Relaxed structures from a DFT study of CoCp2 adsorbed on hydroxylated monoclinic HfO2(-111), with 2.3 terminal OH and 2.3 bridging OH per nm²

They can include metastable forms and reference structures, such as a clean host or a free molecule. Learned potentials proposed many of the starting structures, and made any amorphous part.

A slab (C10CoH22Hf36O78, net moment 1 μB), relaxed in r2SCAN+rVV10 with the first 45 atoms held:
147
Lattice="11.8704 0 0 -4.9449 11.0328 0 0 0 32" pbc="T T F"
H 5.751 0.775 5.004
H 0.148 4.439 5
H 6.411 8.122 5.001
O 6.536 0.742 5.556
O 0.933 4.409 5.553
O 7.196 8.091 5.554
H 7.313 2.317 5.789
H 1.708 5.995 5.787
H -3.897 9.674 5.787
O 7.827 3.063 6.194
O 2.221 6.74 6.193
O -3.384 10.418 6.194
O 10.59 0.437 6.717
O 4.985 4.115 6.717
O -0.62 7.793 6.717
O 4.18 0.523 6.891
O -1.425 4.201 6.891
O 4.84 7.878 6.891
O 1.743 1.992 7.309
Hf 9.5 2.307 7.263
O 8.008 5.67 7.308
Hf 3.895 5.984 7.263
O 2.403 9.348 7.307
Hf -1.71 9.662 7.263
Hf 6.26 0.164 7.485
O 8.253 0.694 7.528
Hf 3.756 2.563 7.468
Hf 0.655 3.841 7.484
O 2.648 4.372 7.528
Hf -1.849 6.241 7.467
Hf 6.92 7.519 7.484
O -2.957 8.05 7.527
Hf 4.416 9.918 7.467
Hf 0.508 0.409 7.787
Hf 6.774 4.087 7.787
Hf 1.168 7.764 7.787
O 5.817 2.115 8.188
O 0.213 5.793 8.187
O 6.478 9.47 8.187
O -0.555 2.245 8.378
O 5.71 5.923 8.378
O 0.104 9.6 8.378
O 8.502 3.201 8.729
O 2.897 6.879 8.728
O -2.708 10.556 8.728
O 3.699 2.764 9.436
O -1.907 6.438 9.434
O 4.357 10.119 9.433
O 6.613 0.148 9.787
O 1.007 3.826 9.793
O 7.274 7.501 9.786
O 0.204 0.304 9.941
O 6.471 3.975 9.938
O 0.865 7.652 9.937
Hf 5.492 1.977 10.295
Hf -0.112 5.652 10.294
Hf 6.152 9.332 10.292
Hf 5.996 5.952 10.541
Hf 0.391 9.63 10.545
O 4.227 0.413 10.622
Hf -0.272 2.281 10.58
O -1.381 4.09 10.621
O 4.884 7.767 10.616
O 9.625 1.678 10.683
O 4.018 5.357 10.674
O -1.585 9.037 10.672
Hf -2.701 10.854 10.749
Hf 8.518 3.491 10.756
Hf 2.905 7.17 10.751
Hf 8.36 0.113 10.982
Hf 2.754 3.796 10.987
Hf -2.848 7.477 10.979
O 1.77 1.798 11.356
O 8.037 5.465 11.355
O 2.428 9.143 11.353
O 7.239 1.951 11.51
O 1.627 5.628 11.513
O -3.976 9.313 11.495
O 4.556 3.007 11.845
O -1.045 6.683 11.844
O 5.209 10.356 11.839
O -0.286 2.545 12.615
O 5.982 6.208 12.57
O 0.377 9.876 12.577
O 8.814 3.516 12.946
O 3.199 7.197 12.923
O -2.406 10.873 12.917
O 2.434 3.663 13.085
O -3.185 7.357 13.06
O 3.075 10.999 13.074
Hf 1.461 1.68 13.505
Hf 7.73 5.355 13.497
Hf 2.131 9.032 13.512
O 5.603 1.386 13.742
O 6.259 8.738 13.74
Hf 7.602 1.915 13.791
Hf 4.501 3.203 13.806
O -0.001 5.073 13.82
Hf 1.991 5.6 13.811
Hf -1.107 6.907 13.8
Hf -3.621 9.281 13.797
Hf 5.154 10.559 13.8
O 0.243 0.084 14.007
O 6.516 3.761 14.022
Hf 5.008 7.142 14.031
O 0.912 7.448 14.016
Hf -0.6 10.822 14.032
Hf -1.279 3.496 14.139
O 9.662 1.522 14.386
O 4.076 5.242 14.407
O -1.55 8.926 14.42
O -2.352 5.394 14.496
O 3.272 1.659 14.567
O 3.924 9.014 14.578
O 0.487 2.688 15.099
O 6.684 6.39 15.098
O 1.074 10.063 15.1
H 1.015 3.42 15.499
H 7.209 7.148 15.474
H 1.593 10.82 15.487
O 7.321 1.297 15.732
O 7.974 8.669 15.732
O 1.797 5.017 15.765
H 8.149 1.176 16.205
H 2.655 4.964 16.196
H -3.075 8.606 16.226
H 10.342 2.489 16.669
C 10.017 3.518 16.762
H 7.784 3.333 16.94
C 8.673 3.936 17.064
C -1.003 4.6 17.189
H 0.077 4.614 17.156
C 8.695 5.306 17.454
C -1.824 5.718 17.525
H 7.826 5.911 17.662
H -1.464 6.693 17.821
Co 9.719 4.13 18.819
H 10.472 1.53 19.698
H 7.927 2.35 20.031
C 10.153 2.494 20.06
C 8.814 2.936 20.22
C -0.878 3.607 20.338
H 0.198 3.623 20.256
C 8.833 4.286 20.719
C -1.697 4.697 20.796
H 7.964 4.886 20.942
H -1.341 5.673 21.087

A slab (C10CoH22Hf36O78, net moment 1 μB), relaxed in r2SCAN+rVV10 with the first 45 atoms held:
147
Lattice="11.8704 0 0 -4.9449 11.0328 0 0 0 32" pbc="T T F"
H 5.751 0.775 5.004
H 0.148 4.439 5
H 6.411 8.122 5.001
O 6.536 0.742 5.556
O 0.933 4.409 5.553
O 7.196 8.091 5.554
H 7.313 2.317 5.789
H 1.708 5.995 5.787
H -3.897 9.674 5.787
O 7.827 3.063 6.194
O 2.221 6.74 6.193
O -3.384 10.418 6.194
O 10.59 0.437 6.717
O 4.985 4.115 6.717
O -0.62 7.793 6.717
O 4.18 0.523 6.891
O -1.425 4.201 6.891
O 4.84 7.878 6.891
O 1.743 1.992 7.309
Hf 9.5 2.307 7.263
O 8.008 5.67 7.308
Hf 3.895 5.984 7.263
O 2.403 9.348 7.307
Hf -1.71 9.662 7.263
Hf 6.26 0.164 7.485
O 8.253 0.694 7.528
Hf 3.756 2.563 7.468
Hf 0.655 3.841 7.484
O 2.648 4.372 7.528
Hf -1.849 6.241 7.467
Hf 6.92 7.519 7.484
O -2.957 8.05 7.527
Hf 4.416 9.918 7.467
Hf 0.508 0.409 7.787
Hf 6.774 4.087 7.787
Hf 1.168 7.764 7.787
O 5.817 2.115 8.188
O 0.213 5.793 8.187
O 6.478 9.47 8.187
O -0.555 2.245 8.378
O 5.71 5.923 8.378
O 0.104 9.6 8.378
O 8.502 3.201 8.729
O 2.897 6.879 8.728
O -2.708 10.556 8.728
O 3.699 2.765 9.436
O -1.907 6.439 9.434
O 4.357 10.119 9.433
O 6.613 0.148 9.787
O 1.007 3.826 9.793
O 7.274 7.501 9.786
O 0.205 0.304 9.941
O 6.471 3.975 9.938
O 0.865 7.652 9.937
Hf 5.492 1.977 10.295
Hf -0.112 5.652 10.294
Hf 6.152 9.333 10.292
Hf 5.996 5.952 10.541
Hf 0.392 9.63 10.545
O 4.227 0.413 10.622
Hf -0.271 2.282 10.58
O -1.381 4.09 10.621
O 4.884 7.767 10.616
O 9.625 1.678 10.683
O 4.018 5.358 10.674
O -1.585 9.037 10.672
Hf -2.701 10.855 10.749
Hf 8.518 3.491 10.756
Hf 2.905 7.17 10.751
Hf 8.36 0.113 10.982
Hf 2.754 3.796 10.988
Hf -2.848 7.477 10.979
O 1.77 1.798 11.357
O 8.037 5.466 11.355
O 2.428 9.144 11.353
O 7.239 1.951 11.51
O 1.627 5.628 11.513
O -3.976 9.313 11.495
O 4.556 3.008 11.845
O -1.045 6.684 11.843
O 5.209 10.357 11.839
O -0.286 2.545 12.615
O 5.982 6.208 12.57
O 0.377 9.877 12.577
O 8.814 3.516 12.946
O 3.199 7.197 12.923
O -2.406 10.874 12.917
O 2.434 3.663 13.085
O -3.185 7.357 13.06
O 3.075 10.999 13.074
Hf 1.46 1.681 13.506
Hf 7.73 5.356 13.496
Hf 2.131 9.033 13.512
O 5.603 1.387 13.741
O 6.259 8.739 13.739
Hf 7.601 1.915 13.791
Hf 4.501 3.204 13.806
O -0.001 5.073 13.819
Hf 1.991 5.601 13.812
Hf -1.107 6.907 13.8
Hf -3.621 9.282 13.796
Hf 5.154 10.56 13.801
O 0.243 0.085 14.007
O 6.516 3.762 14.023
Hf 5.007 7.143 14.03
O 0.912 7.448 14.016
Hf -0.6 10.823 14.032
Hf -1.278 3.496 14.139
O 9.661 1.523 14.389
O 4.075 5.242 14.408
O -1.55 8.927 14.42
O -2.351 5.395 14.494
O 3.272 1.66 14.568
O 3.924 9.015 14.577
O 0.487 2.689 15.099
O 6.684 6.391 15.097
O 1.074 10.064 15.1
H 1.013 3.422 15.501
H 7.208 7.151 15.471
H 1.593 10.82 15.487
O 7.319 1.297 15.732
O 7.973 8.669 15.731
O 1.794 5.017 15.766
H 8.148 1.177 16.205
H 2.65 4.964 16.199
H -3.075 8.606 16.225
H 10.344 2.497 16.685
C 10.018 3.525 16.768
H 7.78 3.346 16.899
C 8.668 3.947 17.04
C -1.011 4.607 17.211
H 0.07 4.616 17.202
C 8.684 5.319 17.424
C -1.837 5.729 17.523
H 7.811 5.926 17.609
H -1.481 6.704 17.823
Co 9.668 4.151 18.818
H 10.748 1.704 19.783
H 8.085 2.097 19.894
C 10.246 2.601 20.107
C 8.849 2.815 20.151
C -1.002 3.838 20.448
H 0.061 4.025 20.459
C 8.609 4.158 20.619
H 7.639 4.611 20.753
C -2.016 4.775 20.834
H -1.851 5.794 21.147

A slab (C10CoH22Hf36O78, net moment 1 μB), relaxed in r2SCAN+rVV10 with the first 45 atoms held:
147
Lattice="11.8704 0 0 -4.9449 11.0328 0 0 0 32" pbc="T T F"
H 5.751 0.775 5.004
H 0.148 4.439 5
H 6.411 8.122 5.001
O 6.536 0.742 5.556
O 0.933 4.409 5.553
O 7.196 8.091 5.554
H 7.313 2.317 5.789
H 1.708 5.995 5.787
H -3.897 9.674 5.787
O 7.827 3.063 6.194
O 2.221 6.74 6.193
O -3.384 10.418 6.194
O 10.59 0.437 6.717
O 4.985 4.115 6.717
O -0.62 7.793 6.717
O 4.18 0.523 6.891
O -1.425 4.201 6.891
O 4.84 7.878 6.891
O 1.743 1.992 7.309
Hf 9.5 2.307 7.263
O 8.008 5.67 7.308
Hf 3.895 5.984 7.263
O 2.403 9.348 7.307
Hf -1.71 9.662 7.263
Hf 6.26 0.164 7.485
O 8.253 0.694 7.528
Hf 3.756 2.563 7.468
Hf 0.655 3.841 7.484
O 2.648 4.372 7.528
Hf -1.849 6.241 7.467
Hf 6.92 7.519 7.484
O -2.957 8.05 7.527
Hf 4.416 9.918 7.467
Hf 0.508 0.409 7.787
Hf 6.774 4.087 7.787
Hf 1.168 7.764 7.787
O 5.817 2.115 8.188
O 0.213 5.793 8.187
O 6.478 9.47 8.187
O -0.555 2.245 8.378
O 5.71 5.923 8.378
O 0.104 9.6 8.378
O 8.502 3.201 8.729
O 2.897 6.879 8.728
O -2.708 10.556 8.728
O 3.698 2.767 9.434
O -1.905 6.452 9.441
O 4.361 10.119 9.433
O 6.613 0.147 9.782
O 1.005 3.832 9.79
O 7.281 7.503 9.796
O 0.206 0.297 9.939
O 6.471 3.978 9.938
O 0.865 7.654 9.942
Hf 5.49 1.976 10.294
Hf -0.126 5.665 10.316
Hf 6.157 9.329 10.296
Hf -0.267 2.279 10.541
Hf 6.001 5.957 10.544
Hf 0.392 9.632 10.546
O 4.224 0.414 10.613
O -1.384 4.09 10.617
O 4.885 7.769 10.614
O 9.625 1.681 10.674
O 4.019 5.36 10.674
Hf 2.908 7.173 10.749
O -1.581 9.036 10.687
Hf 8.51 3.493 10.751
Hf -2.698 10.85 10.75
Hf 8.362 0.119 10.979
Hf 2.754 3.797 10.981
Hf -2.833 7.465 11.014
O 1.769 1.797 11.349
O 8.036 5.47 11.362
O 2.431 9.151 11.352
O 7.231 1.946 11.5
O 1.632 5.629 11.513
O -3.968 9.303 11.511
O 4.55 3.007 11.845
O 5.21 10.363 11.842
O -1.059 6.668 11.889
O -0.275 2.544 12.571
O 5.982 6.21 12.574
O 0.387 9.906 12.575
O 8.794 3.505 12.909
O 3.206 7.207 12.915
O -2.41 10.898 12.917
O 2.423 3.659 13.08
O -3.183 7.33 13.118
O 3.089 11.016 13.08
Hf 1.471 1.685 13.506
Hf 7.73 5.351 13.508
Hf 2.131 9.04 13.5
O 5.594 1.398 13.746
O 6.246 8.75 13.724
Hf 7.586 1.926 13.799
Hf 4.492 3.213 13.807
O -0.007 5.07 13.796
Hf 1.984 5.609 13.786
Hf -3.625 9.294 13.795
Hf 5.151 10.566 13.805
Hf -1.127 6.896 13.908
O 0.234 0.103 13.99
Hf -1.268 3.46 14.029
O 6.504 3.772 14.014
Hf 5.007 7.148 14.031
O 0.913 7.456 13.984
Hf -0.604 10.827 14.035
O 9.661 1.567 14.414
O 4.06 5.248 14.401
O -1.558 8.954 14.391
O 3.261 1.671 14.578
O -2.37 5.287 14.566
O 3.918 9.02 14.581
O 0.413 2.705 15.106
O 6.683 6.4 15.104
O 1.087 10.079 15.094
H 0.943 3.45 15.489
H 7.193 7.168 15.479
H 1.603 10.835 15.485
O 7.31 1.333 15.735
O 1.754 4.999 15.733
O 7.93 8.733 15.719
H 8.12 1.278 16.249
H 2.586 4.936 16.209
H -0.248 5.841 16.183
H -3.154 8.676 16.273
C -0.686 6.741 16.598
H 1.124 8.043 16.77
C 0.107 7.84 17.062
H -2.735 6.104 17.24
C -1.927 6.817 17.308
C -0.702 8.683 17.88
C -1.958 8.048 18.046
H -0.394 9.617 18.322
H 0.731 4.22 18.603
H -2.786 8.407 18.638
Co -0.457 6.798 18.734
C 0.472 4.997 19.305
H 2.254 6.338 19.255
C 1.263 6.131 19.629
H -1.633 4.515 19.863
C -0.782 5.173 19.947
C 0.544 6.94 20.579
C -0.716 6.351 20.774
H 0.896 7.861 21.017
H -1.515 6.733 21.39

A slab (C10CoH22Hf36O78, net moment 1 μB), relaxed in r2SCAN+rVV10 with the first 45 atoms held:
147
Lattice="11.8704 0 0 -4.9449 11.0328 0 0 0 32" pbc="T T F"
H 5.751 0.775 5.004
H 0.148 4.439 5
H 6.411 8.122 5.001
O 6.536 0.742 5.556
O 0.933 4.409 5.553
O 7.196 8.091 5.554
H 7.313 2.317 5.789
H 1.708 5.995 5.787
H -3.897 9.674 5.787
O 7.827 3.063 6.194
O 2.221 6.74 6.193
O -3.384 10.418 6.194
O 10.59 0.437 6.717
O 4.985 4.115 6.717
O -0.62 7.793 6.717
O 4.18 0.523 6.891
O -1.425 4.201 6.891
O 4.84 7.878 6.891
O 1.743 1.992 7.309
Hf 9.5 2.307 7.263
O 8.008 5.67 7.308
Hf 3.895 5.984 7.263
O 2.403 9.348 7.307
Hf -1.71 9.662 7.263
Hf 6.26 0.164 7.485
O 8.253 0.694 7.528
Hf 3.756 2.563 7.468
Hf 0.655 3.841 7.484
O 2.648 4.372 7.528
Hf -1.849 6.241 7.467
Hf 6.92 7.519 7.484
O -2.957 8.05 7.527
Hf 4.416 9.918 7.467
Hf 0.508 0.409 7.787
Hf 6.774 4.087 7.787
Hf 1.168 7.764 7.787
O 5.817 2.115 8.188
O 0.213 5.793 8.187
O 6.478 9.47 8.187
O -0.555 2.245 8.378
O 5.71 5.923 8.378
O 0.104 9.6 8.378
O 8.502 3.201 8.729
O 2.897 6.879 8.728
O -2.708 10.556 8.728
O 3.708 2.785 9.426
O -1.912 6.452 9.435
O 4.373 10.134 9.443
O 6.623 0.141 9.799
O 1.006 3.841 9.772
O 7.287 7.524 9.808
O 0.2 0.29 9.948
O 6.47 3.979 9.939
O 0.862 7.663 9.946
Hf 5.497 1.975 10.291
Hf -0.113 5.655 10.282
Hf 6.154 9.336 10.299
Hf -0.27 2.284 10.535
Hf 5.999 5.965 10.548
O 4.221 0.415 10.555
O -1.39 4.085 10.588
O 4.882 7.77 10.57
Hf 0.377 9.642 10.596
O 9.634 1.658 10.711
O 4.036 5.372 10.708
O -1.601 9.035 10.694
Hf -2.689 10.871 10.735
Hf 8.51 3.48 10.757
Hf 2.903 7.188 10.758
Hf 8.354 0.101 11.004
Hf 2.759 3.813 10.962
Hf -2.848 7.467 11.013
O 1.768 1.827 11.307
O 8.023 5.456 11.358
O 2.418 9.155 11.371
O 7.23 1.941 11.51
O 1.63 5.643 11.493
O -3.97 9.322 11.579
O 4.545 2.985 11.833
O -1.074 6.64 11.839
O 5.195 10.253 11.897
O -0.262 2.586 12.556
O 6.027 6.347 12.586
O 0.372 9.941 12.62
O -2.334 10.963 12.833
O 8.814 3.503 12.921
O 3.22 7.22 12.92
O 2.442 3.695 13.048
O -3.219 7.316 13.116
O 3.089 11.023 13.103
Hf 1.501 1.729 13.456
Hf 7.756 5.351 13.499
Hf 2.095 9.058 13.518
Hf -3.52 9.39 13.74
O 0.242 0.152 13.816
O 5.565 1.39 13.826
Hf 7.56 1.91 13.819
Hf 4.503 3.23 13.791
O 0.019 5.036 13.764
Hf 2.008 5.618 13.797
Hf -1.101 6.832 13.794
Hf 5.178 10.58 13.844
O 6.506 3.772 13.939
Hf -1.251 3.445 14.04
O 0.917 7.433 14.008
Hf 5.026 7.17 14.075
O -1.498 8.799 14.16
O 6.409 8.813 14.175
Hf -0.71 10.833 14.189
O 9.682 1.55 14.429
O 4.08 5.29 14.403
O 3.937 9.015 14.549
O 3.249 1.772 14.569
O -2.346 5.295 14.584
O 0.436 2.677 15.099
O 6.647 6.251 15.129
O 1.05 10.05 15.146
O -2.586 10.437 15.437
H 0.961 3.429 15.484
H 1.567 10.789 15.55
O 1.743 4.981 15.72
H 1.928 0.17 15.834
O 7.331 1.365 15.764
H 7.152 6.714 15.815
H -2.759 7.818 16.005
H 2.545 4.955 16.25
H 8.146 1.314 16.27
H 0.564 7.733 16.487
C -3.053 7.565 17.012
H 9.036 5.348 17.099
C 0.375 7.64 17.546
C 8.856 6.278 17.615
H 0.393 5.446 17.889
H -3.223 9.585 17.937
C -3.224 8.514 18.064
H 0.015 9.749 18.163
C 0.271 6.439 18.294
C 0.076 8.705 18.434
Co -1.536 7.424 18.474
C 8.569 6.43 19.016
C -3.451 7.804 19.286
H 8.507 5.626 19.733
C 0.051 6.774 19.678
C -0.068 8.171 19.765
H -3.638 8.25 20.25
H -0.051 6.069 20.489
H -0.277 8.744 20.655
